Relaxed surfaces of C3Sc10O8 (R-3m)

Miller indices refer to the conventional cell with roughly a = 3.2 Å, c = 80.5 Å. A slab's termination, or an adsorbate's site, needn't be the most stable one. Unless it was free, the lattice is the bulk crystal's, which may come from another functional.

A (1 0 -1 10) slab (12 C, 32 O and 40 Sc atoms), relaxed in r2SCAN with the first 37 atoms held:
84
Lattice="3.2467 0 0 0 28.3826 0 0 0 27.7018" pbc="T T F"
Sc 0 4.969 11.485
C 1.623 18.244 11.806
C 0 26.526 11.888
C 1.623 6.424 11.969
Sc 0 19.699 12.29
Sc 0 7.938 12.432
Sc 1.623 27.994 12.367
O 0 13.48 12.48
O 1.623 21.428 12.678
O 0 1.331 12.758
O 1.623 9.541 12.865
Sc 1.623 14.402 13.15
Sc 0 22.849 13.174
Sc 1.623 2.748 13.255
Sc 0 11.195 13.279
O 0 16.056 13.564
O 1.623 24.266 13.671
O 0 4.17 13.751
O 1.623 12.117 13.95
Sc 1.623 17.659 13.997
Sc 1.623 5.898 14.139
Sc 0 25.986 14.062
C 0 19.173 14.46
C 1.623 27.454 14.542
C 0 7.353 14.623
Sc 1.623 20.628 14.944
Sc 0 0.54 15.021
Sc 1.623 8.867 15.086
O 1.623 14.409 15.134
O 0 22.356 15.332
O 1.623 2.26 15.412
O 0 10.469 15.519
Sc 0 15.331 15.804
Sc 1.623 23.778 15.828
Sc 0 3.676 15.909
Sc 1.623 12.123 15.933
O 1.623 16.985 16.218
O 0 28.266 7.842
Sc 1.623 0.957 8.148
O 0 2.497 8.59
Sc 0 24.123 8.909
Sc 1.623 4.133 8.956
C 0 5.55 9.32
C 1.623 25.505 9.264
Sc 0 27.023 9.612
O 1.623 12.369 9.69
Sc 1.623 7.064 9.825
O 1.623 0.482 10.174
O 0 8.737 10.197
O 0 20.722 10.407
Sc 1.623 10.351 10.521
Sc 0 13.295 10.491
Sc 1.623 21.763 10.507
Sc 0 1.892 10.672
O 1.623 15.117 11.009
O 1.623 3.326 11.071
O 0 23.446 11.12
O 0 11.204 11.291
Sc 0 16.719 11.424
Sc 1.623 25.046 11.433
O 1.623 5.072 16.203
O 0 25.127 16.251
O 0 13.097 16.613
Sc 0 18.526 16.614
Sc 0 6.865 16.801
Sc 1.623 26.954 16.817
C 1.623 20.016 17.128
C 0 0.108 17.174
C 1.623 8.348 17.244
Sc 1.623 1.453 17.598
Sc 0 9.876 17.635
Sc 0 21.502 17.586
O 0 15.328 17.809
O 1.623 23.108 17.883
O 1.623 11.397 18.052
Sc 0 24.732 18.51
Sc 0 13.288 18.597
Sc 1.623 16.181 18.586
O 1.623 25.827 18.569
O 0 17.75 18.923
Sc 1.623 19.392 19.24
O 1.623 14.166 19.42
C 0 20.928 19.752
Sc 1.623 22.293 20.147

A (10-17) slab (12 C, 32 O and 40 Sc atoms), relaxed in r2SCAN with the first 38 atoms held:
84
Lattice="3.2467 0 0 -1.6234 27.5821 0 0 0 28.0423" pbc="T T F"
Sc 1.623 3.114 11.729
C 1.623 18.678 11.778
O 1.623 9.913 11.994
O 0 13.872 11.99
Sc 1.623 25.498 12.037
O 0 4.482 12.359
Sc 0 20.08 12.399
Sc 0 11.52 12.566
Sc 1.623 14.725 12.746
C 0 26.913 12.656
Sc 1.623 6.164 12.912
O 1.623 21.763 12.952
Sc 0 0.746 13.274
O 1.623 12.373 13.322
O 0 16.331 13.317
C 0 7.566 13.534
Sc 0 23.13 13.582
O 1.623 2.421 13.829
Sc 1.623 17.885 13.902
Sc 1.623 9.029 14.141
O 1.623 24.492 14.213
Sc 0 3.783 14.46
C 0 19.347 14.509
O 0 10.582 14.725
O 1.623 14.54 14.721
Sc 0 26.167 14.768
O 1.623 5.15 15.09
Sc 1.623 20.749 15.13
Sc 1.623 12.188 15.297
C 0 0 15.387
Sc 0 15.394 15.477
Sc 0 6.833 15.643
O 0 22.432 15.683
Sc 1.623 1.415 16.005
O 1.623 17 16.048
O 0 13.042 16.053
C 1.623 8.235 16.265
Sc 1.623 23.799 16.313
Sc 1.623 5.041 7.568
C 0 6.351 8.097
O 1.623 1.352 8.801
Sc 1.623 7.845 8.759
Sc 0 2.437 8.964
O 1.623 13.063 9.092
O 0 9.434 9.221
Sc 0 24.821 9.44
O 1.623 3.993 9.747
Sc 1.623 11.015 9.692
C 1.623 26.136 9.938
Sc 0 13.912 9.997
Sc 0 5.566 10.195
Sc 1.623 0.058 10.432
O 0 11.744 10.581
O 0 21.28 10.627
O 1.623 15.634 10.674
C 1.623 6.997 10.795
Sc 1.623 22.309 10.823
O 0 1.814 11.173
Sc 0 17.204 11.253
Sc 0 8.438 11.45
O 0 23.919 11.592
O 0 2.994 16.45
Sc 0 18.475 16.592
Sc 0 9.71 16.789
O 0 25.1 16.869
Sc 1.623 4.604 17.219
C 1.623 19.916 17.247
O 0 5.633 17.415
O 1.623 11.279 17.369
O 0 15.17 17.462
Sc 1.623 26.855 17.61
Sc 0 21.347 17.847
Sc 0 13.001 18.045
C 1.623 0.777 18.104
O 1.623 22.921 18.295
Sc 1.623 15.898 18.351
Sc 0 2.092 18.602
O 0 17.479 18.822
O 1.623 13.85 18.951
Sc 0 24.476 19.078
O 1.623 25.561 19.241
Sc 1.623 19.068 19.283
C 0 20.562 19.945
Sc 1.623 21.872 20.475

A (10-14) slab (12 C, 32 O and 40 Sc atoms), relaxed in r2SCAN with the first 33 atoms held:
84
Lattice="3.2467 0 0 0 27.0515 0 0 0 27.0727" pbc="T T F"
O 0 12.908 11.408
Sc 0 26.096 11.456
Sc 1.623 4.247 11.674
O 1.623 16.846 11.804
Sc 0 9.498 11.886
O 0 22.287 11.989
C 1.623 0.39 12.214
O 0 5.544 12.439
Sc 0 18.333 12.542
O 1.623 10.984 12.624
Sc 1.623 23.584 12.754
Sc 0 1.735 12.972
O 0 14.923 13.019
Sc 1.623 7.162 13.159
C 1.623 19.726 13.293
Sc 0 12.525 13.355
O 0 24.875 13.519
O 1.623 3.345 13.693
C 0 8.494 13.919
Sc 1.623 15.696 13.858
Sc 0 21.058 14.053
O 1.623 13.298 14.193
Sc 1.623 26.485 14.24
Sc 0 4.637 14.459
O 0 17.236 14.588
Sc 1.623 9.888 14.67
O 1.623 22.677 14.773
C 0 0.779 14.998
O 1.623 5.933 15.224
Sc 1.623 18.723 15.327
O 0 11.374 15.409
Sc 0 23.974 15.538
Sc 1.623 2.125 15.757
Sc 0 12.367 7.313
O 0 14.314 7.318
Sc 1.623 6.563 7.669
Sc 1.623 15.206 8.246
C 0 7.783 8.344
O 1.623 11.966 8.313
O 1.623 2.764 8.575
Sc 0 3.826 8.849
Sc 1.623 25.683 8.795
O 0 16.441 9.058
Sc 1.623 9.203 9.177
C 0 26.937 9.433
O 1.623 22.032 9.603
O 1.623 5.271 9.789
Sc 1.623 17.877 9.928
Sc 0 23.066 9.937
O 0 10.558 10.031
O 1.623 14.385 10.017
Sc 1.623 1.328 10.08
Sc 0 6.794 10.37
Sc 1.623 12.035 10.531
C 0 19.187 10.527
O 1.623 24.557 10.85
O 0 3.005 10.997
C 1.623 8.12 11.1
Sc 0 15.111 11.063
Sc 1.623 20.606 11.123
O 1.623 15.412 15.783
C 0 20.085 16.089
Sc 0 7.664 16.156
O 1.623 25.219 16.223
O 0 3.651 16.35
Sc 1.623 13.149 16.405
C 1.623 8.981 16.648
Sc 0 16.016 16.732
Sc 1.623 21.438 16.839
Sc 0 26.898 17.134
O 0 14.09 17.215
Sc 1.623 5.185 17.253
Sc 0 10.538 17.322
O 1.623 17.621 17.396
O 0 22.944 17.432
O 0 6.155 17.654
O 1.623 11.679 17.748
C 1.623 1.293 17.782
Sc 0 19.027 18.034
Sc 0 2.557 18.4
Sc 1.623 24.411 18.364
O 0 25.469 18.641
C 1.623 20.477 18.851
Sc 0 21.693 19.517
